Relaxed surfaces of KCr24S36 (P-3m1)

Miller indices refer to the conventional cell with roughly a = 10.4 Å, c = 13.3 Å. A slab's termination, or an adsorbate's site, needn't be the most stable one. Unless it was free, the lattice is the bulk crystal's, which may come from another functional.

A (0001) slab (48 Cr, 2 K and 72 S atoms, net moment 70 μB), relaxed in r2SCAN:
122
Lattice="10.3442 0 0 0 17.9167 0 0 0 29.0734" pbc="T T F"
K 0 0.005 7.997
S 0 1.957 10.433
S 3.483 2.015 10.404
S 6.862 2.015 10.404
S 5.172 4.942 10.398
S 1.69 5.001 10.404
S 8.654 5.001 10.404
S 0 7.919 10.399
S 3.485 7.986 10.396
S 6.859 7.986 10.396
S 5.172 10.904 10.395
S 1.688 10.965 10.396
S 8.656 10.965 10.396
S 0 13.89 10.402
S 3.485 13.952 10.404
S 6.859 13.952 10.404
S 1.692 16.939 10.431
S 5.172 16.884 10.409
S 8.652 16.939 10.431
Cr 3.464 0.011 11.611
Cr 6.88 0.011 11.611
Cr 1.741 3.006 11.609
Cr 8.603 3.006 11.609
Cr 3.451 5.982 11.587
Cr 6.893 5.982 11.587
Cr 1.725 8.956 11.584
Cr 8.62 8.956 11.584
Cr 3.45 11.934 11.586
Cr 6.894 11.934 11.586
Cr 1.727 14.904 11.608
Cr 8.617 14.904 11.608
Cr 5.172 2.999 11.711
Cr 0 5.976 11.716
Cr 5.172 8.958 11.708
Cr 0 11.932 11.709
Cr 5.172 14.927 11.72
Cr 0 0 11.771
S 5.172 0.968 13.144
S 3.421 3.994 13.144
S 6.923 3.994 13.144
S 5.172 6.94 13.147
S 1.752 6.985 13.147
S 8.593 6.985 13.147
S 0 9.923 13.143
S 3.422 9.971 13.145
S 6.922 9.971 13.145
S 5.172 12.905 13.143
S 1.747 12.956 13.145
S 8.597 12.956 13.145
S 0 15.887 13.15
S 3.421 15.94 13.149
S 6.923 15.94 13.149
S 1.756 1.012 13.151
S 8.588 1.012 13.151
S 0 3.953 13.153
Cr 1.725 2.985 14.546
Cr 8.619 2.985 14.546
Cr 3.447 5.973 14.527
Cr 6.898 5.973 14.527
Cr 1.723 8.965 14.524
Cr 8.621 8.965 14.524
Cr 3.449 11.946 14.527
Cr 6.895 11.946 14.527
Cr 1.723 14.929 14.546
Cr 8.621 14.929 14.546
Cr 3.449 17.91 14.549
Cr 6.895 17.91 14.549
S 0 2.019 15.927
S 3.421 1.973 15.926
S 6.924 1.973 15.926
S 1.751 4.964 15.929
S 5.172 5.005 15.921
S 8.593 4.964 15.929
S 3.416 7.946 15.922
S 6.928 7.946 15.922
S 0 7.99 15.929
S 1.751 10.935 15.925
S 8.593 10.935 15.925
S 5.172 10.988 15.924
S 3.425 13.919 15.929
S 6.919 13.919 15.929
S 0 13.97 15.93
S 1.75 16.904 15.928
S 8.594 16.904 15.928
S 5.172 16.952 15.93
Cr 5.172 8.958 17.302
Cr 0 0 17.365
Cr 5.172 2.982 17.358
Cr 0 5.96 17.362
Cr 0 11.948 17.354
Cr 5.172 14.943 17.365
Cr 3.447 0.002 17.489
Cr 6.897 0.002 17.489
Cr 1.721 2.976 17.486
Cr 8.623 2.976 17.486
Cr 3.431 5.953 17.464
Cr 6.913 5.953 17.464
Cr 1.708 8.947 17.463
Cr 8.636 8.947 17.463
Cr 3.445 11.971 17.466
Cr 6.9 11.971 17.466
Cr 1.722 14.941 17.488
Cr 8.622 14.941 17.488
S 5.172 7.002 18.641
S 3.48 9.936 18.642
S 6.864 9.936 18.642
S 1.687 0.973 18.677
S 5.172 1.039 18.675
S 8.657 0.973 18.677
S 0 4.017 18.675
S 3.482 3.957 18.669
S 6.863 3.957 18.669
S 1.689 6.943 18.67
S 8.655 6.943 18.67
S 0 9.991 18.664
S 1.687 12.923 18.669
S 8.657 12.923 18.669
S 5.172 12.985 18.671
S 3.484 15.91 18.678
S 6.861 15.91 18.678
S 0 15.971 18.678
K 5.172 8.954 21.076

A (10-10) slab (48 Cr, 2 K and 72 S atoms, net moment 66.4 μB), relaxed in r2SCAN:
122
Lattice="10.3442 0 0 0 13.5134 0 0 0 32.5633" pbc="T T F"
S 1.722 10.464 7.661
S 8.622 10.464 7.661
S 5.172 10.766 7.739
S 1.839 5.228 7.784
S 8.505 5.228 7.784
S 5.172 5.346 7.795
Cr 3.432 6.681 8.807
Cr 6.912 6.681 8.807
Cr 0 9.539 8.819
Cr 3.491 9.726 8.792
Cr 6.854 9.726 8.792
Cr 3.418 3.967 8.948
Cr 6.926 3.967 8.948
Cr 0 4.159 8.89
S 5.172 8.127 9.682
S 5.172 2.638 9.849
S 1.667 2.675 9.782
S 8.677 2.675 9.782
S 1.748 8.071 9.792
S 8.596 8.071 9.792
S 0 10.856 10.708
S 3.477 10.835 10.803
S 6.867 10.835 10.803
S 3.428 5.238 10.885
S 6.917 5.238 10.885
S 0 5.322 10.887
Cr 5.172 9.483 11.738
Cr 1.704 9.637 11.737
Cr 8.64 9.637 11.737
K 5.172 13.501 11.701
Cr 1.736 6.719 11.764
Cr 8.608 6.719 11.764
Cr 1.725 3.747 11.876
Cr 8.619 3.747 11.876
Cr 5.172 3.871 11.891
S 0 8.102 12.726
S 3.426 8.077 12.778
S 6.918 8.077 12.778
S 3.476 2.545 12.868
S 6.869 2.545 12.868
S 0 2.567 12.919
S 1.687 10.846 13.745
S 5.172 10.831 13.687
S 8.657 10.846 13.745
S 1.753 5.332 13.803
S 8.591 5.332 13.803
S 5.172 5.331 13.866
Cr 0 9.549 14.736
Cr 3.438 9.666 14.74
Cr 6.907 9.666 14.74
Cr 0 3.914 14.841
Cr 3.446 6.729 14.778
Cr 6.898 6.729 14.778
Cr 3.441 3.776 14.858
Cr 6.903 3.776 14.858
S 5.172 8.119 15.716
S 1.685 2.615 15.847
S 8.66 2.615 15.847
S 1.753 8.124 15.772
S 8.591 8.124 15.772
S 5.172 2.612 15.908
S 0 10.901 16.655
S 3.488 10.899 16.716
S 6.857 10.899 16.716
S 0 5.394 16.847
S 3.419 5.389 16.791
S 6.925 5.389 16.791
Cr 5.172 9.599 17.722
Cr 1.731 9.737 17.705
Cr 8.613 9.737 17.705
Cr 1.734 3.847 17.823
Cr 8.61 3.847 17.823
Cr 5.172 3.964 17.827
Cr 1.726 6.785 17.786
Cr 8.618 6.785 17.786
S 0 8.182 18.697
S 3.485 2.667 18.818
S 6.859 2.667 18.818
S 3.419 8.181 18.76
S 6.925 8.181 18.76
S 0 2.682 18.876
S 5.172 10.947 19.644
S 1.697 10.968 19.695
S 8.648 10.968 19.695
S 1.746 5.437 19.786
S 5.172 5.411 19.838
S 8.598 5.437 19.786
Cr 0 9.642 20.672
Cr 3.447 9.766 20.687
Cr 6.897 9.766 20.687
Cr 3.468 3.877 20.826
Cr 6.876 3.877 20.826
Cr 0 4.03 20.825
Cr 3.436 6.795 20.799
Cr 6.908 6.795 20.799
K 0 0.012 20.862
S 5.172 8.192 21.677
S 1.744 8.275 21.678
S 8.6 8.275 21.678
S 1.695 2.678 21.76
S 8.649 2.678 21.76
S 5.172 2.657 21.855
S 0 10.875 22.714
S 3.424 5.442 22.771
S 6.92 5.442 22.771
S 3.505 10.838 22.781
S 6.839 10.838 22.781
S 0 5.386 22.881
Cr 1.754 9.546 23.615
Cr 8.59 9.546 23.615
Cr 5.172 3.974 23.745
Cr 5.172 9.354 23.673
Cr 1.681 3.787 23.771
Cr 8.663 3.787 23.771
Cr 1.74 6.833 23.756
Cr 8.604 6.833 23.756
S 0 2.747 24.825
S 0 8.167 24.768
S 3.333 8.285 24.779
S 7.011 8.285 24.779
S 3.45 3.049 24.902
S 6.894 3.049 24.902

A (10-11) slab (48 Cr, 2 K and 72 S atoms, net moment 67.2 μB), relaxed in r2SCAN with the first 59 atoms held:
122
Lattice="10.3442 0 0 5.1721 16.213 0 0 0 31.2474" pbc="T T F"
Cr 6.885 14.448 12.741
Cr 13.804 14.448 12.741
S 3.418 0.084 12.76
S 6.926 0.084 12.76
S 10.344 0.053 12.795
Cr 10.344 14.573 12.832
S 8.656 12.923 12.907
S 12.032 12.923 12.907
S 5.172 12.878 12.951
S 5.172 6.354 13.305
S 5.172 2.958 13.45
Cr 10.344 4.681 13.439
S 8.655 6.315 13.353
S 12.033 6.315 13.353
S 1.752 2.929 13.491
S 8.592 2.929 13.491
Cr 3.448 4.789 13.495
Cr 6.896 4.789 13.495
Cr 1.723 0.682 14.371
Cr 8.622 0.682 14.371
Cr 8.62 12.787 15.247
Cr 12.068 12.787 15.247
Cr 5.172 12.896 15.302
S 6.924 14.648 15.25
S 10.344 14.619 15.292
S 13.764 14.648 15.25
S 10.344 11.223 15.437
S 6.861 11.262 15.389
S 13.828 11.262 15.389
S 3.484 4.653 15.834
S 6.86 4.653 15.834
S 10.344 4.699 15.791
S 10.344 1.311 15.947
Cr 5.172 3.003 15.91
S 3.418 1.279 15.982
S 6.926 1.279 15.982
Cr 1.713 3.128 16.001
Cr 8.632 3.128 16.001
Cr 8.619 15.244 16.861
Cr 12.069 15.244 16.861
Cr 6.908 11.148 17.719
Cr 13.781 11.148 17.719
S 8.595 12.99 17.736
S 12.094 12.99 17.736
Cr 10.344 11.236 17.785
S 5.172 12.971 17.78
S 5.172 9.589 17.937
S 8.656 9.607 17.875
S 12.033 9.607 17.875
K 5.172 6.313 18.104
S 1.689 3.02 18.334
S 5.172 3.038 18.271
S 8.656 3.02 18.334
Cr 10.344 1.39 18.423
S 10.344 15.869 18.429
Cr 3.436 1.478 18.489
Cr 6.908 1.478 18.489
S 6.922 15.85 18.473
S 13.767 15.85 18.473
S 3.327 3.388 7.738
S 7.017 3.388 7.738
S 10.344 3.486 7.821
S 3.506 0.157 7.943
S 6.838 0.157 7.943
S 10.344 0.081 7.966
Cr 1.742 1.677 7.981
Cr 8.603 1.677 7.981
Cr 5.172 1.882 8.059
Cr 1.74 3.97 9.412
Cr 8.604 3.97 9.412
S 1.743 1.635 10.3
S 8.602 1.635 10.3
Cr 5.172 16.128 10.324
Cr 8.6 16.064 10.272
Cr 12.088 16.064 10.272
S 5.172 1.713 10.362
S 6.868 14.508 10.406
S 13.82 14.508 10.406
S 10.344 14.503 10.474
S 3.45 7.774 10.577
S 6.895 7.774 10.577
S 10.344 7.905 10.652
K 10.344 11.054 10.86
S 3.427 4.593 10.999
S 6.917 4.593 10.999
S 10.344 4.658 10.955
Cr 5.172 6.362 11.007
Cr 8.643 6.468 11.072
Cr 12.045 6.468 11.072
Cr 3.436 2.368 11.874
Cr 6.908 2.368 11.874
Cr 6.904 13.557 19.356
Cr 13.785 13.557 19.356
Cr 8.657 9.424 20.146
Cr 12.031 9.424 20.146
Cr 5.172 9.581 20.237
S 6.926 11.329 20.233
S 13.762 11.329 20.233
S 10.344 11.255 20.272
S 10.344 8.002 20.531
S 3.462 8.102 20.554
S 6.882 8.102 20.554
S 3.473 1.406 20.822
S 6.871 1.406 20.822
S 10.344 1.415 20.768
S 5.172 14.202 20.867
S 8.608 14.268 20.925
S 12.08 14.268 20.925
Cr 10.344 16.006 20.895
Cr 6.901 16.074 20.956
Cr 13.787 16.074 20.956
Cr 8.608 11.974 21.808
Cr 12.08 11.974 21.808
Cr 5.172 14.036 23.17
Cr 8.601 14.255 23.245
Cr 12.087 14.255 23.245
S 6.834 15.76 23.284
S 10.344 15.844 23.255
S 13.855 15.76 23.284
S 10.344 12.435 23.398
S 7.024 12.531 23.484
S 13.664 12.531 23.484

A (0001) slab (24 Cr, 1 K and 36 S atoms, net moment 35 μB), relaxed in r2SCAN with the first 24 atoms held:
61
Lattice="10.3442 0 0 -5.1721 8.9583 0 0 0 26.4551" pbc="T T F"
Cr 3.449 0 11.918
Cr 6.895 0 11.918
Cr -1.725 2.987 11.918
Cr 1.725 2.987 11.918
Cr -3.447 5.971 11.918
Cr 3.447 5.971 11.918
S 0 2.026 13.307
S 3.42 1.975 13.305
S 6.924 1.975 13.305
S -1.749 4.962 13.314
S 1.749 4.962 13.314
S 5.172 5.009 13.305
S -3.418 7.946 13.307
S 3.418 7.946 13.307
S 0 7.992 13.314
Cr 0 0 14.704
Cr 5.172 2.986 14.737
Cr 0 5.972 14.748
Cr -1.724 2.999 14.858
Cr 1.724 2.999 14.858
Cr -3.436 5.966 14.858
Cr 3.436 5.966 14.858
Cr -1.713 8.952 14.858
Cr 1.713 8.952 14.858
S 0 1.949 7.795
S 3.484 2.012 7.796
S 6.86 2.012 7.796
S 5.172 4.935 7.796
S -1.688 4.998 7.795
S 1.688 4.998 7.795
S 0 7.921 7.795
S -3.485 7.984 7.795
S 3.485 7.984 7.795
Cr 3.448 0 8.98
Cr 6.896 0 8.98
Cr -1.724 2.986 8.98
Cr 1.724 2.986 8.98
Cr -3.448 5.973 8.98
Cr 3.448 5.973 8.98
Cr 0 0 9.103
Cr 5.172 2.986 9.104
Cr 0 5.972 9.102
S 1.752 1.011 10.546
S 5.172 0.962 10.546
S 8.593 1.011 10.546
S 0 3.951 10.549
S 3.42 3.998 10.546
S 6.925 3.998 10.546
S 5.172 6.936 10.546
S -1.75 6.983 10.549
S 1.75 6.983 10.549
S 1.694 0.978 16.043
S 8.65 0.978 16.043
S 5.172 7.002 16.043
S 5.172 1.035 16.057
S 0 4.021 16.064
S 3.482 3.962 16.057
S 6.862 3.962 16.057
S -1.69 6.948 16.064
S 1.69 6.948 16.064
K 0 0 18.412

A (20-21) slab (72 Cr, 3 K and 108 S atoms, net moment 98.4 μB), relaxed in r2SCAN with the first 87 atoms held:
183
Lattice="10.3442 0 0 5.1721 28.4727 0 0 0 29.6937" pbc="T T F"
Cr 1.723 3.595 12.012
Cr 8.622 3.595 12.012
S 8.595 16.355 12.032
S 12.094 16.355 12.032
S 6.922 19.308 11.993
S 13.767 19.308 11.993
S 5.172 16.348 12.079
S 10.344 7.844 12.329
S 3.484 7.811 12.383
S 6.86 7.811 12.383
Cr 3.436 14.573 12.498
Cr 6.908 14.573 12.498
Cr 10.344 14.676 12.539
Cr 5.172 6.239 12.889
Cr 1.713 6.383 12.944
Cr 8.632 6.383 12.944
S 5.172 13.126 13.118
S 8.656 13.127 13.053
S 12.033 13.127 13.053
S 3.418 4.594 13.41
S 6.926 4.594 13.41
S 10.344 4.616 13.368
Cr 3.447 17.362 13.428
Cr 6.897 17.362 13.428
S 5.172 1.64 13.498
S 1.752 1.657 13.45
S 8.592 1.657 13.45
S 5.172 21.616 13.748
S 8.655 21.591 13.804
S 12.033 21.591 13.804
Cr 8.62 28.334 13.934
Cr 12.068 28.334 13.934
Cr 5.172 28.453 13.96
K 5.172 10.009 14.138
Cr 10.344 20.037 14.316
Cr 6.896 20.156 14.342
Cr 13.792 20.156 14.342
S 6.861 26.899 14.472
S 10.344 26.874 14.528
S 13.828 26.899 14.472
Cr 3.447 2.655 14.848
Cr 6.897 2.655 14.848
S 5.172 18.377 14.778
S 8.592 18.36 14.826
S 12.096 18.36 14.826
S 3.418 15.423 14.866
S 6.926 15.423 14.866
S 10.344 15.402 14.908
S 1.689 6.89 15.223
S 5.172 6.891 15.158
S 8.656 6.89 15.223
Cr 8.632 13.634 15.333
Cr 12.057 13.634 15.333
Cr 5.172 13.778 15.388
Cr 10.344 5.341 15.737
Cr 3.436 5.444 15.778
Cr 6.908 5.444 15.778
S 3.484 12.206 15.893
S 6.86 12.206 15.893
S 10.344 12.174 15.947
S 1.749 3.662 16.244
S 5.172 3.669 16.197
S 8.595 3.662 16.244
S 3.423 0.709 16.283
S 6.922 0.709 16.283
S 10.344 0.703 16.33
Cr 8.622 16.422 16.264
Cr 12.067 16.422 16.264
S 6.86 20.638 16.635
S 13.828 20.638 16.635
S 10.344 20.671 16.581
Cr 6.908 27.4 16.75
Cr 13.781 27.4 16.75
Cr 10.344 27.503 16.791
Cr 5.172 19.066 17.14
Cr 8.632 19.21 17.195
Cr 12.057 19.21 17.195
S 8.656 25.954 17.304
S 12.033 25.954 17.304
S 5.172 25.953 17.37
S 10.344 17.443 17.62
Cr 1.725 1.716 17.68
Cr 8.619 1.716 17.68
S 8.592 14.484 17.702
S 12.096 14.484 17.702
S 3.418 17.421 17.662
S 6.926 17.421 17.662
S 1.844 3.502 7.738
S 8.5 3.502 7.738
S 5.172 3.607 7.795
Cr 3.423 1.923 8.427
Cr 6.921 1.923 8.427
Cr 10.344 2.137 8.432
S 1.664 0.438 8.781
S 5.172 0.356 8.837
S 8.68 0.438 8.781
S 3.327 17.329 9.121
S 7.018 17.329 9.121
Cr 3.43 4.528 9.196
Cr 6.914 4.528 9.196
S 10.344 17.457 9.183
S 1.722 8.44 9.297
S 8.623 8.44 9.297
S 5.172 8.687 9.438
Cr 8.599 15.731 9.801
Cr 12.089 15.731 9.801
Cr 5.172 15.946 9.812
Cr 10.344 7.201 10.116
Cr 3.491 7.38 10.133
Cr 6.853 7.38 10.133
K 10.344 25.532 10.133
S 10.344 14.201 10.22
S 3.504 14.257 10.168
S 6.84 14.257 10.168
S 5.172 5.591 10.499
S 1.746 5.514 10.582
S 8.598 5.514 10.582
Cr 8.599 18.314 10.598
Cr 12.09 18.314 10.598
S 3.426 2.498 10.672
S 6.918 2.498 10.672
S 10.344 2.575 10.701
S 6.893 22.259 10.736
S 13.795 22.259 10.736
S 10.344 22.435 10.791
Cr 1.72 0.771 11.11
Cr 8.624 0.771 11.11
Cr 5.172 0.88 11.161
Cr 5.172 21.008 11.532
Cr 8.645 21.151 11.567
Cr 12.043 21.151 11.567
S 5.172 27.789 11.707
S 8.644 27.792 11.657
S 12.044 27.792 11.657
S 10.344 19.374 11.906
S 5.172 14.398 17.798
S 3.473 5.997 18.045
S 6.871 5.997 18.045
S 10.344 5.996 17.991
Cr 3.492 12.608 18.144
Cr 6.852 12.608 18.144
Cr 10.344 12.804 18.163
Cr 5.172 4.463 18.538
Cr 1.728 4.549 18.581
Cr 8.617 4.549 18.581
K 5.172 22.841 18.71
S 5.172 11.29 18.819
S 10.344 2.724 18.982
S 3.437 2.792 19.023
S 6.907 2.792 19.023
S 8.623 11.558 18.98
S 12.065 11.558 18.98
Cr 3.427 15.451 19.105
Cr 6.917 15.451 19.105
S 6.926 28.26 19.119
S 13.762 28.26 19.119
S 10.344 28.191 19.184
S 8.677 19.534 19.53
S 12.011 19.534 19.53
S 5.172 19.589 19.47
Cr 8.659 26.394 19.541
Cr 12.029 26.394 19.541
Cr 5.172 26.58 19.587
Cr 10.344 17.841 19.89
Cr 3.416 18.044 19.891
Cr 6.928 18.044 19.891
S 10.344 25.124 20.294
S 6.882 25.248 20.316
S 13.806 25.248 20.316
Cr 3.435 0.82 20.471
Cr 6.909 0.82 20.471
S 5.172 16.343 20.516
S 8.503 16.459 20.574
S 12.185 16.459 20.574
S 1.661 4.855 20.909
S 5.172 4.928 20.858
S 8.683 4.855 20.909
Cr 10.344 3.161 21.249
Cr 3.429 3.393 21.264
Cr 6.915 3.393 21.264
S 5.172 1.674 21.886
S 1.853 1.791 21.947
S 8.491 1.791 21.947

A (10-11) slab (48 Cr, 2 K and 72 S atoms, net moment 69 μB), relaxed in r2SCAN with the first 42 atoms held:
122
Lattice="10.3442 0 0 5.1721 16.213 0 0 0 30.4933" pbc="T T F"
Cr 3.447 2.332 12.757
Cr 6.897 2.332 12.757
S 3.418 0.084 13.635
S 6.926 0.084 13.635
Cr 6.885 14.448 13.617
Cr 13.804 14.448 13.617
S 10.344 0.053 13.67
Cr 10.344 14.573 13.708
S 5.172 12.878 13.827
S 8.656 12.923 13.783
S 12.032 12.923 13.783
S 8.655 6.315 14.228
S 12.033 6.315 14.228
S 5.172 6.354 14.181
S 5.172 2.958 14.325
Cr 10.344 4.681 14.315
S 1.752 2.929 14.367
S 8.592 2.929 14.367
Cr 3.448 4.789 14.371
Cr 6.896 4.789 14.371
Cr 1.723 0.682 15.247
Cr 8.622 0.682 15.247
Cr 8.62 12.787 16.122
Cr 12.068 12.787 16.122
S 6.924 14.648 16.126
S 13.764 14.648 16.126
Cr 5.172 12.896 16.178
S 10.344 14.619 16.168
S 10.344 11.223 16.313
S 6.861 11.262 16.265
S 13.828 11.262 16.265
S 3.484 4.653 16.71
S 6.86 4.653 16.71
S 10.344 4.699 16.666
S 10.344 1.311 16.823
Cr 5.172 3.003 16.786
S 3.418 1.279 16.858
S 6.926 1.279 16.858
Cr 1.713 3.128 16.877
Cr 8.632 3.128 16.877
Cr 8.619 15.244 17.737
Cr 12.069 15.244 17.737
S 7.105 3.224 8.355
Cr 6.671 5.466 8.364
S 3.341 3.322 8.545
S 10.387 3.389 8.65
S 3.511 0.073 8.814
S 6.872 0.08 8.802
Cr 8.691 1.54 8.819
Cr 1.771 1.609 8.843
S 5.229 16.199 8.849
Cr 5.157 1.769 8.869
S 8.559 9.484 9.104
S 11.957 9.556 9.165
S 5.104 9.661 9.271
S 8.576 6.208 9.365
S 12.069 6.358 9.438
S 5.027 6.504 9.439
Cr 10.299 8.03 9.492
Cr 3.386 8.223 9.596
Cr 6.771 8.221 9.606
Cr 8.68 3.98 10.225
Cr 1.773 4.098 10.17
Cr 12.091 16.078 11.138
S 1.744 1.736 11.158
S 5.178 1.714 11.233
S 8.622 1.715 11.169
Cr 8.616 16.076 11.152
Cr 5.191 16.158 11.213
K 10.26 11.276 11.306
S 6.876 14.535 11.288
S 10.351 14.53 11.346
S 13.836 14.54 11.286
S 6.922 4.562 11.837
S 10.346 4.624 11.812
Cr 5.149 6.378 11.85
S 10.291 8.029 11.788
S 3.427 4.583 11.863
Cr 8.601 6.429 11.901
Cr 12.036 6.473 11.885
S 3.442 8.008 11.87
S 6.856 7.986 11.869
S 8.66 9.59 18.624
S 12.075 9.569 18.624
Cr 6.915 11.148 18.592
Cr 13.824 11.104 18.608
Cr 10.368 11.198 18.644
S 12.09 12.994 18.631
S 5.225 9.548 18.705
S 5.17 12.953 18.681
S 8.594 13.015 18.657
S 5.165 3.046 19.147
S 1.681 3.036 19.208
S 8.64 3.042 19.205
K 5.257 6.3 19.187
Cr 10.325 1.419 19.28
Cr 6.9 1.501 19.342
S 13.772 15.841 19.335
S 6.895 15.861 19.325
S 10.338 15.863 19.261
Cr 3.426 1.499 19.355
Cr 13.743 13.479 20.323
Cr 6.836 13.596 20.268
Cr 8.746 9.356 20.887
Cr 12.13 9.354 20.897
Cr 5.218 9.547 21.001
S 10.49 11.073 21.055
S 13.792 11.219 21.055
S 6.94 11.369 21.129
S 10.412 7.916 21.222
S 3.56 8.021 21.328
S 6.957 8.093 21.389
S 10.287 1.377 21.645
Cr 10.359 15.808 21.625
Cr 13.746 15.967 21.65
S 3.472 1.284 21.691
S 6.833 1.291 21.679
Cr 6.825 16.036 21.675
S 5.129 14.188 21.843
S 12.175 14.254 21.948
Cr 8.845 12.11 22.129
S 8.411 14.352 22.138

A (20-21) slab (72 Cr, 3 K and 108 S atoms, net moment 99.3 μB), relaxed in r2SCAN:
183
Lattice="10.3442 0 0 5.1721 28.4727 0 0 0 28.3151" pbc="T T F"
S 6.956 19.187 7.664
S 13.621 19.187 7.665
S 10.287 19.294 7.716
S 8.596 10.525 8.133
S 12.004 10.625 8.185
S 5.146 10.789 8.311
Cr 12.043 17.611 8.349
Cr 8.536 17.613 8.35
Cr 5.117 17.814 8.358
Cr 6.702 6.489 8.517
S 3.452 16.117 8.697
S 6.784 16.118 8.699
S 10.289 16.057 8.747
Cr 10.344 9.246 8.916
Cr 3.432 9.479 8.992
Cr 6.809 9.481 9.002
S 7.157 4.32 9.071
Cr 8.546 20.214 9.118
Cr 12.027 20.214 9.117
S 3.409 4.475 9.238
S 10.442 4.56 9.311
S 8.617 7.463 9.273
S 1.776 7.634 9.308
S 5.077 7.79 9.301
S 6.834 24.154 9.284
S 13.736 24.151 9.278
S 10.284 24.405 9.447
K 10.261 12.901 9.604
Cr 8.747 2.821 9.96
Cr 1.83 2.895 9.961
Cr 5.213 3.055 9.955
Cr 5.113 22.896 10.07
Cr 8.602 23.08 10.11
Cr 11.967 23.077 10.102
S 3.572 1.407 10.334
S 6.929 1.409 10.32
S 10.459 1.333 10.386
S 10.285 21.278 10.425
S 6.861 21.19 10.511
S 13.711 21.186 10.509
Cr 1.826 5.643 10.601
S 5.116 18.239 10.63
S 8.547 18.16 10.602
S 12.033 18.154 10.601
Cr 8.734 5.543 10.68
Cr 3.395 16.416 11.03
Cr 6.844 16.421 11.032
S 10.333 9.869 11.127
Cr 10.292 16.526 11.085
S 3.483 9.873 11.243
S 6.906 9.852 11.247
S 11.992 14.954 11.549
Cr 1.731 8.394 11.645
S 5.123 14.959 11.609
S 8.592 14.959 11.556
Cr 5.196 8.305 11.664
Cr 8.649 8.348 11.666
Cr 6.851 19.256 11.921
Cr 13.722 19.251 11.922
S 10.396 6.576 12.034
S 6.972 6.522 12.079
S 3.474 6.564 12.103
S 1.803 3.615 12.164
S 5.235 3.606 12.23
S 8.686 3.592 12.172
S 5.109 23.514 12.288
S 8.593 23.464 12.376
S 11.975 23.459 12.368
Cr 6.978 1.791 12.638
Cr 3.501 1.8 12.653
Cr 10.426 1.891 12.689
Cr 10.282 21.871 12.807
Cr 13.747 22.022 12.849
Cr 6.816 22.027 12.856
S 1.765 0.339 13.171
S 5.237 0.347 13.218
S 8.726 0.341 13.161
S 8.541 20.195 13.337
S 12.023 20.185 13.333
S 5.111 20.25 13.28
S 10.287 17.238 13.443
S 3.374 17.271 13.388
S 6.867 17.274 13.386
Cr 3.504 4.636 13.542
Cr 6.959 4.615 13.552
Cr 8.571 15.441 13.846
Cr 12.038 15.426 13.844
S 8.702 8.819 13.945
S 5.216 8.867 13.941
Cr 5.126 15.575 13.879
S 1.714 8.832 13.956
K 10.344 25.654 14.158
Cr 10.39 7.26 14.437
S 3.458 14.004 14.36
S 6.815 14.016 14.37
S 10.3 13.969 14.374
Cr 3.478 7.41 14.472
Cr 6.945 7.395 14.469
Cr 8.557 18.22 14.763
Cr 12.013 18.199 14.773
S 1.798 5.564 14.927
S 5.229 5.598 14.872
S 8.649 5.562 14.929
S 6.975 2.641 14.978
S 10.406 2.586 15.035
S 3.494 2.65 14.982
S 10.279 22.489 15.097
S 13.752 22.497 15.144
S 6.79 22.495 15.154
Cr 1.769 0.814 15.466
Cr 8.7 0.809 15.459
Cr 5.234 0.965 15.508
Cr 5.09 20.944 15.627
Cr 8.538 21.044 15.677
Cr 12.015 21.036 15.662
S 8.714 27.85 15.947
S 12.096 27.845 15.939
S 5.235 27.794 16.027
S 6.831 19.244 16.143
S 10.281 19.229 16.085
S 8.544 16.314 16.236
S 12.043 16.272 16.212
S 13.713 19.221 16.151
S 5.12 16.26 16.281
Cr 1.794 3.584 16.393
Cr 8.665 3.58 16.394
Cr 6.867 14.487 16.649
S 10.393 7.877 16.706
Cr 3.441 14.442 16.67
Cr 10.321 14.531 16.651
S 3.524 7.882 16.766
S 6.925 7.877 16.759
S 8.61 12.983 17.068
S 12.033 12.963 17.072
Cr 5.224 6.309 17.23
S 5.184 12.966 17.188
Cr 1.777 6.42 17.285
Cr 8.673 6.414 17.283
Cr 6.782 17.293 17.635
S 10.4 4.597 17.685
S 3.483 4.681 17.715
S 6.97 4.676 17.713
Cr 3.346 17.192 17.714
S 1.805 1.65 17.806
S 8.655 1.646 17.805
S 5.231 1.557 17.89
S 5.057 21.503 17.929
S 8.587 21.427 17.995
S 11.944 21.429 17.981
Cr 8.722 28.232 18.213
Cr 12.086 28.228 18.205
Cr 5.232 28.413 18.245
Cr 10.304 19.78 18.361
Cr 13.686 19.941 18.354
Cr 6.769 20.014 18.355
K 5.255 9.934 18.711
S 10.404 26.904 18.868
S 10.439 15.046 19.014
S 3.396 15.202 19.007
S 6.899 15.372 19.042
S 5.075 18.275 19.004
S 6.953 27.157 19.037
S 13.854 27.154 19.031
S 12.108 18.361 19.077
Cr 3.489 2.622 19.198
Cr 6.97 2.622 19.197
S 8.36 18.515 19.244
Cr 8.708 13.355 19.313
Cr 12.085 13.357 19.323
Cr 5.173 13.59 19.399
S 1.72 6.718 19.618
S 8.732 6.717 19.616
S 5.228 6.778 19.568
Cr 8.814 16.347 19.798
Cr 10.4 5.022 19.957
Cr 3.473 5.224 19.966
Cr 6.981 5.223 19.965
S 10.37 12.046 20.004
S 3.512 12.21 20.13
S 6.921 12.311 20.182
S 5.229 3.542 20.599
S 1.896 3.649 20.65
S 8.56 3.649 20.651
